Relaxed crystal structures

NaGaTe2 (R-3m), relaxed in r2SCAN+rVV10:
{"group": "R-3m", "cell": {"a": 4.079, "c": 22.578}, "sites": [["Na", "3a", 0, 0, 0], ["Ga", "3b", 0, 0, 0.5], ["Te", "6c", 0, 0, 0.2368]]}

Cd2OTe (I-42d), relaxed in r2SCAN+rVV10:
{"group": "I-42d", "cell": {"a": 5.761, "c": 11.29}, "sites": [["Cd", "8d", 0.1551, 0.25, 0.125], ["O", "4a", 0, 0, 0], ["Te", "4b", 0, 0, 0.5]]}

AlSb (Fm-3m), relaxed in r2SCAN+rVV10:
{"group": "Fm-3m", "cell": {"a": 5.709}, "sites": [["Al", "4a", 0, 0, 0], ["Sb", "4b", 0.5, 0.5, 0.5]]}

CuZnTe2 (I-42d), relaxed in r2SCAN+rVV10:
{"group": "I-42d", "cell": {"a": 5.94, "c": 11.884}, "sites": [["Cu", "4a", 0, 0, 0], ["Zn", "4b", 0, 0, 0.5], ["Te", "8d", 0.237, 0.25, 0.125]]}
